Relaxed structures from a DFT study of these cases:
- a C vacancy near the interface of SiO2 on the polar faces of 4H-SiC
- a C vacancy with 4 N in place of 4 Si beside it near the interface of SiO2 on the polar faces of 4H-SiC

They can include metastable forms and reference structures, such as a clean host or a free molecule. Learned potentials proposed many of the starting structures, and made any amorphous part.

A periodic cell (C90H8N4O63Si116, charge +2, net moment 2 μB), relaxed in r2SCAN:
281
Lattice="11.0972 0 0 -0.4268 11.089 0 -0.8096 0.6209 25.9901" pbc="T T T"
C 4.052 4.651 0.515
C 3.162 7.647 0.639
C 4.93 1.648 0.658
C 0.964 5.321 0.745
C 6.149 6.882 0.718
C 8.271 9.047 0.718
C 10.844 0.133 0.782
C 7.953 1.062 0.755
C 1.877 2.401 0.779
C 10.003 3.07 0.805
C 7.025 3.912 0.798
C 9.179 6.089 0.833
C 0.177 8.31 0.826
C 5.297 9.835 0.801
C 2.31 10.583 0.776
Si 3.62 2.916 1.234
Si 2.747 5.874 1.174
Si 5.726 5.15 1.302
Si 4.868 8.104 1.341
Si 7.029 10.34 1.274
Si 1.451 0.681 1.394
Si 6.587 2.196 1.356
Si 0.594 3.598 1.396
Si 8.731 4.339 1.402
Si 7.845 7.341 1.362
Si 1.89 8.84 1.353
Si 9.976 9.521 1.39
Si 4.026 11.064 1.37
Si 9.627 1.385 1.509
Si -0.231 6.606 1.452
C 2.742 5.868 3.145
C 3.609 2.921 3.18
C 5.716 5.132 3.218
C 4.87 8.095 3.239
C 7.03 10.33 3.207
C 1.461 0.691 3.289
C 6.585 2.175 3.256
C 0.606 3.627 3.287
C 8.726 4.378 3.287
C -0.227 6.593 3.315
C 7.867 7.339 3.257
C 1.899 8.83 3.256
C 9.994 9.543 3.285
C 4.027 11.06 3.263
C 9.593 1.407 3.357
Si 5.294 3.408 3.85
Si 2.327 4.152 3.826
Si 4.438 6.364 3.837
Si 6.584 8.592 3.848
Si 6.171 0.447 3.853
Si 3.176 1.206 3.866
Si 0.201 1.913 3.945
Si 8.29 2.653 3.899
Si 10.436 4.865 3.909
Si 7.426 5.614 3.868
Si 1.491 7.097 3.869
Si 9.574 7.824 3.903
Si 3.6 9.33 3.873
Si 0.614 10.049 3.9
Si 8.718 10.769 3.914
C 2.326 4.154 5.745
C 6.179 0.433 5.759
C 3.182 1.207 5.799
C 0.191 1.909 5.843
C 8.285 2.647 5.8
C 5.29 3.397 5.78
C 10.431 4.869 5.8
C 7.425 5.611 5.775
C 4.443 6.37 5.758
C 1.49 7.107 5.783
C 9.576 7.828 5.795
C 6.583 8.588 5.766
C 3.606 9.338 5.789
C 0.62 10.057 5.813
C 8.713 10.77 5.814
Si 6.571 2.148 6.348
Si 1.488 0.689 6.441
Si 9.56 1.405 6.415
Si 3.582 2.934 6.399
Si 0.629 3.649 6.404
Si 8.714 4.378 6.388
Si 5.709 5.13 6.375
Si 2.751 5.868 6.402
Si -0.223 6.603 6.388
Si 7.856 7.344 6.378
Si 4.879 8.097 6.39
Si 1.91 8.835 6.422
Si 10.007 9.549 6.419
Si 7.01 10.292 6.422
Si 4.055 11.063 6.353
N 3.498 3.006 8.2
C 9.54 1.401 8.314
C 6.426 2.058 8.308
C 0.643 3.639 8.295
C 8.694 4.338 8.273
C 5.669 5.093 8.274
C 2.751 5.852 8.313
C -0.219 6.611 8.269
C 7.844 7.34 8.262
C 4.872 8.111 8.302
C 1.952 8.87 8.329
C 10.016 9.562 8.313
C 4.159 11.218 8.305
C 1.539 0.718 8.365
C 7.005 10.292 8.363
C 5.24 1.342 8.689
Si 9.148 6.127 8.846
Si 10.033 3.115 8.873
Si 6.943 3.872 8.877
Si 3.975 4.549 8.932
Si 1.036 5.369 8.93
Si 6.139 6.839 8.909
Si 3.184 7.575 8.947
Si 0.213 8.339 8.925
Si 8.298 9.051 8.93
Si -0.641 11.289 8.94
Si 7.842 0.913 8.998
Si 1.98 2.466 8.953
Si 5.308 9.809 9.012
Si 2.438 10.601 9.012
N 7.043 4.047 10.589
C 10.043 3.097 10.726
C 9.159 6.137 10.695
C 1.033 5.356 10.832
C 6.121 6.799 10.793
C 3.185 7.526 10.842
C 0.195 8.32 10.81
C 8.253 9.07 10.825
C -0.581 11.301 10.819
C 2.086 2.533 10.905
C 3.944 4.418 10.888
C 2.567 10.5 10.934
C 7.828 1.005 10.987
C 5.137 9.828 10.963
Si 8.712 4.371 11.092
Si 5.758 5.008 11.344
Si 1.624 0.716 11.422
Si -0.261 6.577 11.415
Si 7.851 7.28 11.416
Si 10.024 9.563 11.427
Si 9.669 1.44 11.525
Si 0.612 3.641 11.47
Si 2.747 5.804 11.469
Si 4.867 8.013 11.511
Si 1.919 8.773 11.453
Si 6.936 10.239 11.523
N 3.402 3.08 11.554
N 3.984 10.667 11.607
C 6.914 1.711 11.809
C 8.708 4.295 12.811
C 6.667 2.064 13.148
C 3.528 2.923 13.135
C 1.475 0.652 13.238
C 5.834 5.008 13.19
C 4.006 10.858 13.161
C -0.298 6.512 13.309
C 7.89 7.23 13.305
C 1.867 8.746 13.309
C 10.016 9.542 13.285
C 0.547 3.609 13.399
C 2.773 5.828 13.359
C 4.92 7.982 13.433
C 7.022 10.216 13.371
C 9.613 1.424 13.47
Si 5.305 3.326 13.716
Si 3.183 1.112 13.764
Si 10.179 4.773 13.838
Si 7.622 5.392 13.797
Si 8.399 2.85 13.899
Si 4.552 6.212 13.902
Si 1.408 7.031 13.925
Si 9.59 7.79 13.867
Si 0.633 10.021 13.885
Si 5.688 11.391 13.882
Si 0.267 1.861 14.013
Si 2.231 4.168 14.006
Si 6.657 8.458 14.016
Si 3.541 9.129 14.04
Si 8.74 10.748 13.967
C 8.704 4.379 15.146
O 3.073 1.029 15.416
O 5.407 3.412 15.363
H 1.251 7.098 15.372
O 5.948 0.472 15.472
O 4.845 5.995 15.5
O 9.548 7.929 15.489
O 0.745 10.222 15.513
O 1.986 4.41 15.623
O 7.004 8.524 15.633
O 8.731 10.5 15.586
O 0.548 1.663 15.652
O 3.341 8.884 15.655
Si 1.678 0.547 16.17
H 8.694 4.414 16.231
Si 8.505 8.987 16.165
Si 5.191 4.673 16.394
Si 6.188 0.716 17.072
H 10.456 1.697 17.116
Si 2.436 5.026 17.074
O 2.532 6.639 17.053
Si 3.097 8.162 17.119
O 7.443 1.722 17.235
O 3.895 4.364 17.302
O 6.325 4.995 17.487
O 4.871 1.421 17.706
O 8.823 8.95 17.713
O 6.053 10.348 17.731
O 4.556 8.123 17.787
O 1.403 11.462 17.76
O 9.998 1.408 17.915
O 2.061 8.995 18.037
Si 8.602 2.082 18.33
O 1.544 4.513 18.314
O 8.773 3.705 18.433
O 8.998 6.43 18.625
Si 5.622 9.023 18.587
Si 8.45 7.934 18.917
Si 1.525 10.266 18.9
O 6.835 8.024 18.962
Si 4.554 2.15 19.135
Si 5.913 4.934 19.107
O 2.996 2.536 19.301
O 5.489 3.413 19.404
Si 8.735 5.016 19.398
H 4.869 5.891 19.455
O 0.088 10.04 19.596
O 8.131 1.416 19.729
Si 1.892 3.649 19.664
O 7.24 5.183 19.994
O 4.965 9.526 19.957
O 2.568 10.557 20.122
O 0.526 2.95 20.181
O 4.995 1.093 20.259
O 9.119 8.516 20.25
O 9.793 4.814 20.592
Si 4.109 10.693 20.651
Si -0.974 9.674 20.771
O 2.426 4.616 20.88
Si 8.651 1.125 21.234
O 9.233 10.941 21.245
Si -0.527 3.558 21.27
O 9.511 2.427 21.698
O 1.054 6.676 21.758
O -0.184 9.032 22.036
O 7.342 0.894 22.183
Si 1.636 5.217 22.173
O 4.536 10.613 22.212
O 0.384 4.193 22.476
Si 0.212 7.645 22.746
Si 5.617 11.5 23.053
O 9.975 6.824 23.216
O 2.513 5.464 23.517
O 5.193 1.545 23.806
O 1.157 7.93 24.041
O 8.821 4.494 24.125
O 9.746 2.058 24.334
O 4.167 3.715 24.256
O 5.065 6.018 24.323
O 3.938 8.221 24.288
O 6.68 8.258 24.303
O 6.16 10.669 24.321
O 2.611 1.623 24.391
O 2.381 10.148 24.354
O 8.71 10.394 24.353
O -0.008 11.27 24.35
Si 9.591 5.909 24.483
Si 3.677 5.181 24.608
Si 4.085 2.21 24.748
Si 5.315 7.536 24.832
Si 2.438 8.589 24.77
Si 7.316 9.687 24.847
Si 1.492 11.352 24.916
Si 9.623 11.653 24.898
Si 8.782 3.15 25.058
O 7.425 2.171 25.348
O -0.097 5.68 25.308
O 8.562 6.802 25.378
H 0.98 3.031 25.674
H 6.245 4.522 25.692
H -0.653 8.882 25.72
H 4.454 10.468 25.698

A periodic cell (C90H8N4O63Si116, charge +3, net moment 1 μB), relaxed in r2SCAN:
281
Lattice="11.0972 0 0 -0.4268 11.089 0 -0.8096 0.6209 25.9901" pbc="T T T"
C 4.048 4.661 0.519
C 3.157 7.655 0.647
C 4.924 1.658 0.661
C 6.145 6.894 0.723
C 8.265 9.057 0.726
C 10.836 0.142 0.787
C 7.948 1.071 0.759
C 1.871 2.41 0.783
C 9.998 3.079 0.814
C 7.021 3.922 0.802
C 0.959 5.33 0.753
C 9.174 6.099 0.841
C 0.171 8.32 0.835
C 5.291 9.845 0.806
C 2.304 10.591 0.781
Si 3.616 2.925 1.229
Si 2.743 5.882 1.176
Si 5.723 5.162 1.3
Si 4.864 8.114 1.343
Si 7.022 10.351 1.278
Si 1.442 0.689 1.392
Si 6.582 2.205 1.355
Si 0.591 3.607 1.399
Si 8.727 4.349 1.406
Si 7.84 7.353 1.367
Si 1.885 8.849 1.357
Si 9.969 9.531 1.394
Si 4.021 11.072 1.37
Si 9.621 1.394 1.512
Si -0.235 6.615 1.458
C 3.607 2.927 3.18
C 5.715 5.147 3.22
C 2.74 5.874 3.157
C 4.865 8.107 3.245
C 7.02 10.343 3.216
C 1.451 0.697 3.29
C 6.581 2.185 3.258
C 0.607 3.634 3.299
C 8.724 4.389 3.296
C -0.23 6.601 3.325
C 7.862 7.352 3.266
C 1.893 8.837 3.265
C 9.986 9.553 3.293
C 4.021 11.069 3.266
C 9.586 1.417 3.364
Si 5.297 3.423 3.833
Si 2.331 4.154 3.824
Si 4.436 6.378 3.837
Si 6.16 0.462 3.862
Si 3.166 1.209 3.851
Si 0.193 1.92 3.946
Si 8.283 2.664 3.901
Si 10.436 4.873 3.913
Si 7.424 5.627 3.869
Si 1.489 7.104 3.874
Si 9.569 7.834 3.907
Si 6.578 8.607 3.853
Si 3.594 9.342 3.878
Si 0.605 10.055 3.902
Si 8.708 10.779 3.918
C 6.157 0.459 5.776
C 3.163 1.206 5.783
C 0.179 1.915 5.85
C 8.276 2.664 5.806
C 5.296 3.421 5.762
C 2.34 4.146 5.775
C 10.439 4.873 5.811
C 7.426 5.627 5.783
C 4.442 6.388 5.764
C 1.491 7.105 5.793
C 9.573 7.836 5.805
C 6.574 8.607 5.777
C 3.595 9.352 5.797
C 0.609 10.061 5.821
C 8.7 10.783 5.822
Si 3.613 2.91 6.324
Si 1.469 0.693 6.437
Si 9.543 1.419 6.414
Si 6.559 2.178 6.365
Si 0.635 3.646 6.404
Si 8.718 4.392 6.386
Si 5.708 5.154 6.369
Si 2.761 5.87 6.402
Si -0.223 6.609 6.392
Si 7.85 7.363 6.381
Si 4.869 8.12 6.398
Si 1.903 8.837 6.422
Si 9.993 9.56 6.422
Si 6.989 10.318 6.425
Si 4.028 11.079 6.381
C 4.491 0.211 8.318
C 9.496 1.425 8.322
C 6.344 2.159 8.317
N 3.741 2.781 8.267
C 0.7 3.626 8.302
C 8.716 4.364 8.278
C 5.681 5.14 8.278
C 2.773 5.803 8.319
C -0.214 6.612 8.278
C 7.836 7.369 8.27
C 4.856 8.16 8.314
C 1.935 8.855 8.334
C 9.992 9.573 8.322
C 1.493 0.708 8.377
C 6.968 10.338 8.376
C 4.882 1.695 8.512
Si 9.147 6.151 8.847
Si -0.266 0.213 8.94
Si 7.742 0.994 8.94
Si 10.045 3.122 8.869
Si 6.949 3.909 8.858
Si 1.047 5.367 8.935
Si 6.128 6.89 8.909
Si 3.188 7.574 8.949
Si 0.198 8.346 8.928
Si 8.265 9.087 8.934
Si 1.991 2.409 8.985
Si 4.037 4.546 8.961
Si 5.237 9.916 8.998
Si 2.41 10.601 8.996
N 7.044 4.073 10.584
C 10.042 3.114 10.729
C 9.153 6.157 10.701
C 1.03 5.363 10.839
C 6.109 6.82 10.8
C 3.173 7.531 10.848
C 0.178 8.334 10.817
C 8.23 9.087 10.834
C -0.623 11.313 10.828
C 2.095 2.53 10.922
C 3.95 4.417 10.904
C 2.537 10.501 10.939
C 7.749 1.025 10.991
C 5.103 9.858 10.969
Si 8.706 4.395 11.084
Si 5.767 5.027 11.347
Si 1.605 0.712 11.436
Si -0.268 6.591 11.417
Si 7.84 7.295 11.418
Si 10.001 9.569 11.435
Si 9.677 1.476 11.536
Si 0.615 3.653 11.475
Si 2.743 5.812 11.476
Si 4.852 8.03 11.511
Si 1.902 8.776 11.459
Si 6.898 10.222 11.532
N 3.408 3.08 11.572
N 3.954 10.668 11.626
C 7.045 1.722 11.91
C 8.708 4.313 12.809
C 6.617 2.047 13.141
C 3.531 2.924 13.141
C 1.458 0.66 13.249
C 5.834 5.022 13.196
C 3.979 10.86 13.171
C -0.306 6.525 13.315
C 7.882 7.24 13.311
C 1.851 8.751 13.318
C 10.001 9.553 13.293
C 0.546 3.616 13.404
C 2.769 5.834 13.365
C 4.908 7.994 13.438
C 7.005 10.221 13.378
C 9.595 1.438 13.477
Si 5.286 3.365 13.744
Si 3.167 1.115 13.783
Si 10.185 4.793 13.836
Si 7.617 5.411 13.801
Si 8.442 2.894 13.914
Si 4.544 6.228 13.914
Si 1.4 7.039 13.937
Si 9.579 7.803 13.879
Si 0.619 10.026 13.9
Si 5.654 11.357 13.911
Si 0.263 1.871 14.031
Si 2.225 4.184 14.025
Si 6.644 8.459 14.029
Si 8.723 10.748 13.981
Si 3.522 9.127 14.056
C 8.691 4.391 15.158
O 3.057 1.037 15.428
O 5.407 3.428 15.378
H 1.243 7.096 15.384
O 5.936 0.483 15.489
O 4.846 6.006 15.505
O 9.536 7.938 15.498
O 0.728 10.232 15.524
O 1.974 4.42 15.633
O 6.993 8.529 15.641
O 8.714 10.507 15.596
O 0.538 1.675 15.662
O 3.326 8.888 15.666
Si 1.663 0.553 16.192
H 8.679 4.415 16.244
Si 8.492 8.993 16.184
Si 5.185 4.693 16.418
Si 6.183 0.719 17.098
Si 2.422 5.035 17.092
O 2.521 6.647 17.057
Si 3.087 8.169 17.14
O 7.438 1.728 17.241
H 10.472 1.756 17.168
O 3.883 4.374 17.305
O 6.319 5.015 17.503
O 4.863 1.422 17.721
O 8.813 8.956 17.727
O 6.05 10.346 17.736
O 4.55 8.128 17.793
O 1.39 11.47 17.777
O 9.987 1.415 17.927
O 2.051 9.007 18.048
Si 8.593 2.092 18.346
O 1.531 4.516 18.324
O 8.764 3.716 18.431
O 8.989 6.437 18.631
Si 5.614 9.026 18.602
Si 8.442 7.938 18.935
Si 1.513 10.273 18.922
O 6.825 8.026 18.972
Si 5.911 4.941 19.131
Si 4.547 2.155 19.152
O 2.99 2.548 19.304
O 5.488 3.417 19.404
Si 8.734 5.023 19.409
H 4.863 5.895 19.476
O 0.074 10.045 19.606
O 8.115 1.425 19.739
Si 1.884 3.655 19.68
O 7.24 5.188 20.009
O 4.951 9.535 19.963
O 2.557 10.565 20.138
O 0.521 2.95 20.193
O 4.984 1.1 20.276
O 9.109 8.522 20.265
O 9.797 4.818 20.594
Si 4.098 10.699 20.668
Si -0.985 9.681 20.787
O 2.419 4.627 20.886
Si 8.64 1.133 21.246
Si -0.531 3.563 21.282
O 9.222 10.95 21.251
O 9.499 2.437 21.704
O 1.046 6.687 21.765
O -0.191 9.043 22.048
O 7.332 0.901 22.193
Si 1.628 5.229 22.181
O 4.53 10.614 22.225
O 0.379 4.201 22.485
Si 0.205 7.654 22.755
Si 5.61 11.506 23.065
O 9.968 6.833 23.224
O 2.508 5.478 23.522
O 5.185 1.554 23.811
O 8.813 4.506 24.134
O 1.15 7.937 24.051
O 9.743 2.069 24.339
O 4.161 3.725 24.261
O 5.063 6.026 24.33
O 3.933 8.228 24.295
O 6.677 8.268 24.307
O 6.153 10.68 24.335
O 2.602 1.632 24.396
O 2.377 10.156 24.36
O 8.704 10.403 24.358
O -0.015 11.277 24.356
Si 9.585 5.919 24.491
Si 3.674 5.192 24.609
Si 4.077 2.22 24.749
Si 5.312 7.547 24.834
Si 2.433 8.597 24.774
Si 7.311 9.696 24.852
Si 1.485 11.36 24.918
Si 9.616 11.662 24.9
Si 8.778 3.16 25.063
O -0.103 5.687 25.318
O 7.422 2.179 25.354
O 8.558 6.815 25.389
H 0.971 3.041 25.677
H 6.244 4.534 25.697
H -0.66 8.89 25.728
H 4.45 10.477 25.702

A periodic cell (C90H8N4O63Si116, charge +1, net moment 1 μB), relaxed in r2SCAN:
281
Lattice="11.0972 0 0 -0.4268 11.089 0 -0.8096 0.6209 25.9901" pbc="T T T"
C 4.049 4.658 0.522
C 3.157 7.652 0.65
C 4.928 1.655 0.664
C 6.146 6.89 0.725
C 8.265 9.056 0.727
C 10.838 0.14 0.79
C 7.951 1.069 0.763
C 1.873 2.407 0.786
C 10.001 3.077 0.816
C 7.024 3.919 0.805
C 0.961 5.327 0.758
C 9.176 6.097 0.843
C 0.172 8.317 0.836
C 5.294 9.842 0.808
C 2.306 10.589 0.785
Si 3.618 2.921 1.241
Si 2.744 5.879 1.189
Si 5.725 5.158 1.31
Si 7.024 10.348 1.291
Si 1.445 0.687 1.403
Si 6.586 2.203 1.366
Si 0.594 3.604 1.41
Si 8.728 4.346 1.416
Si 7.842 7.35 1.375
Si 4.865 8.112 1.353
Si 1.885 8.846 1.367
Si 9.971 9.528 1.403
Si 4.024 11.069 1.38
Si 9.623 1.391 1.522
Si -0.234 6.613 1.466
C 3.61 2.924 3.181
C 5.716 5.143 3.221
C 2.742 5.87 3.159
C 4.867 8.104 3.246
C 7.023 10.341 3.219
C 1.454 0.695 3.292
C 6.584 2.182 3.26
C 0.61 3.631 3.301
C 8.726 4.385 3.297
C -0.229 6.599 3.326
C 7.864 7.349 3.266
C 1.895 8.834 3.266
C 9.988 9.55 3.294
C 4.024 11.066 3.267
C 9.589 1.414 3.365
Si 5.299 3.418 3.849
Si 2.334 4.15 3.839
Si 4.439 6.375 3.849
Si 6.163 0.459 3.879
Si 3.17 1.206 3.865
Si 8.286 2.66 3.917
Si 10.438 4.87 3.924
Si 7.427 5.624 3.881
Si 1.49 7.101 3.885
Si 9.571 7.832 3.918
Si 6.58 8.604 3.866
Si 3.596 9.339 3.89
Si 0.608 10.053 3.913
Si 8.71 10.777 3.932
Si 0.195 1.917 3.959
C 6.161 0.456 5.778
C 3.167 1.205 5.783
C 0.181 1.912 5.85
C 8.279 2.659 5.808
C 5.3 3.415 5.765
C 2.343 4.142 5.776
C 10.442 4.87 5.81
C 7.428 5.623 5.782
C 4.444 6.385 5.764
C 1.493 7.102 5.793
C 9.575 7.833 5.805
C 6.577 8.604 5.776
C 3.598 9.349 5.796
C 0.612 10.059 5.821
C 8.702 10.78 5.824
Si 3.618 2.906 6.348
Si 9.545 1.415 6.44
Si 6.564 2.172 6.397
Si 0.637 3.642 6.417
Si 8.72 4.386 6.399
Si 5.71 5.149 6.383
Si 2.763 5.866 6.415
Si -0.222 6.606 6.404
Si 7.851 7.36 6.394
Si 4.873 8.117 6.411
Si 1.907 8.835 6.434
Si 9.995 9.559 6.436
Si 6.992 10.316 6.448
Si 4.033 11.076 6.399
Si 1.473 0.693 6.45
C 4.493 0.204 8.315
C 9.502 1.418 8.325
C 6.354 2.153 8.319
N 3.737 2.786 8.262
C 0.701 3.624 8.301
C 8.718 4.359 8.274
C 5.682 5.136 8.276
C 2.774 5.802 8.319
C -0.212 6.609 8.278
C 7.839 7.365 8.27
C 4.859 8.157 8.313
C 1.937 8.854 8.332
C 9.996 9.571 8.32
C 1.501 0.708 8.37
C 6.972 10.335 8.367
C 4.891 1.69 8.52
Si 10.042 3.113 8.886
Si 6.951 3.901 8.871
Si 1.048 5.364 8.945
Si 9.147 6.144 8.859
Si 6.13 6.885 8.922
Si 0.199 8.345 8.938
Si 8.265 9.089 8.946
Si -0.257 0.213 8.954
Si 7.745 0.984 9.029
Si 1.99 2.409 8.997
Si 4.04 4.543 8.973
Si 3.191 7.575 8.959
Si 5.247 9.918 9.014
Si 2.415 10.602 9.01
N 7.054 4.104 10.574
C 10.044 3.115 10.731
C 9.157 6.156 10.703
C 1.034 5.362 10.839
C 6.11 6.821 10.802
C 3.177 7.534 10.847
C 0.182 8.33 10.816
C 8.233 9.093 10.833
C -0.595 11.315 10.825
C 2.089 2.535 10.923
C 3.951 4.418 10.905
C 2.537 10.499 10.94
C 7.812 1.026 11.005
C 5.113 9.861 10.966
Si 8.709 4.388 11.098
Si 1.605 0.707 11.434
Si 5.774 5.023 11.361
Si -0.266 6.589 11.421
Si 7.845 7.307 11.419
Si 10.004 9.579 11.431
Si 9.62 1.45 11.521
Si 0.604 3.648 11.479
Si 2.747 5.813 11.477
Si 4.861 8.048 11.509
Si 1.903 8.781 11.458
Si 6.918 10.306 11.516
N 3.392 3.094 11.573
N 3.944 10.663 11.62
C 6.749 1.685 11.785
C 8.7 4.306 12.816
C 3.527 2.934 13.149
C 1.464 0.662 13.249
C 6.667 2.077 13.203
C 5.828 5.022 13.206
C 3.989 10.874 13.169
C -0.303 6.522 13.312
C 7.882 7.248 13.308
C 1.857 8.755 13.316
C 10.005 9.555 13.29
C 0.544 3.619 13.405
C 2.77 5.836 13.362
C 4.911 8.001 13.434
C 7.008 10.236 13.373
C 9.604 1.439 13.471
Si 5.321 3.319 13.73
Si 3.178 1.124 13.767
Si 10.167 4.78 13.843
Si 7.622 5.407 13.802
Si 6.109 0.354 13.873
Si 8.36 2.849 13.898
Si 4.55 6.23 13.902
Si 1.402 7.04 13.924
Si 9.582 7.803 13.866
Si 0.621 10.03 13.889
Si 0.247 1.869 14.011
Si 2.231 4.173 14.008
Si 6.648 8.487 14.008
Si 3.536 9.153 14.039
Si 8.72 10.768 13.962
C 8.713 4.405 15.147
O 3.058 1.05 15.423
O 5.386 3.438 15.387
H 1.249 7.097 15.373
O 5.917 0.439 15.484
O 4.823 6.022 15.51
O 9.542 7.942 15.492
O 0.738 10.23 15.521
O 1.99 4.419 15.631
O 6.994 8.537 15.633
O 8.724 10.514 15.588
O 0.526 1.672 15.658
O 3.33 8.891 15.66
Si 1.664 0.562 16.166
H 8.706 4.453 16.231
Si 8.494 9 16.156
Si 5.177 4.702 16.399
Si 6.167 0.712 17.063
H 10.423 1.675 17.089
Si 2.427 5.04 17.077
O 2.509 6.654 17.074
Si 3.087 8.173 17.117
O 7.419 1.725 17.241
O 3.89 4.397 17.328
O 6.311 5.03 17.498
O 4.853 1.42 17.712
O 8.806 8.958 17.711
O 4.543 8.128 17.797
O 6.041 10.359 17.758
O 1.388 11.479 17.762
O 9.982 1.423 17.912
O 2.058 9.011 18.046
Si 8.583 2.087 18.323
O 1.534 4.52 18.319
O 8.75 3.71 18.441
O 8.984 6.438 18.631
Si 5.608 9.03 18.595
Si 8.437 7.944 18.913
Si 1.518 10.284 18.897
O 6.822 8.033 18.979
Si 4.55 2.157 19.134
Si 5.899 4.947 19.112
O 2.993 2.546 19.314
O 5.487 3.42 19.403
Si 8.717 5.023 19.4
H 4.854 5.894 19.484
O 0.084 10.054 19.603
O 8.126 1.425 19.732
Si 1.886 3.659 19.664
O 7.225 5.194 20.004
O 4.947 9.526 19.97
O 2.557 10.579 20.125
O 0.522 2.958 20.187
O 9.114 8.524 20.247
O 4.994 1.104 20.264
O 9.78 4.819 20.594
Si 4.1 10.705 20.651
Si -0.981 9.681 20.769
O 2.417 4.625 20.885
Si 8.645 1.133 21.234
Si -0.536 3.567 21.27
O 9.225 10.945 21.25
O 9.507 2.432 21.704
O 1.048 6.686 21.766
O -0.196 9.038 22.04
O 7.337 0.904 22.188
Si 1.627 5.224 22.177
O 4.525 10.628 22.216
O 0.372 4.204 22.478
Si 0.204 7.654 22.752
Si 5.611 11.51 23.056
O 9.97 6.831 23.227
O 2.506 5.47 23.522
O 5.192 1.556 23.813
O 1.151 7.939 24.047
O 8.82 4.501 24.136
O 9.748 2.067 24.343
O 4.158 3.722 24.263
O 5.058 6.026 24.329
O 3.931 8.226 24.297
O 6.674 8.267 24.311
O 6.154 10.676 24.322
O 2.608 1.626 24.398
O 2.376 10.153 24.364
O 8.703 10.404 24.361
O -0.012 11.276 24.36
Si 9.588 5.916 24.496
Si 3.67 5.189 24.616
Si 4.082 2.217 24.757
Si 5.309 7.544 24.842
Si 2.432 8.594 24.782
Si 7.309 9.697 24.857
Si 1.487 11.357 24.927
Si 9.619 11.66 24.909
Si 8.783 3.157 25.071
O -0.099 5.691 25.319
O 7.426 2.177 25.355
O 8.556 6.809 25.388
H 0.974 3.038 25.681
H 6.246 4.53 25.7
H -0.659 8.889 25.73
H 4.454 10.475 25.705
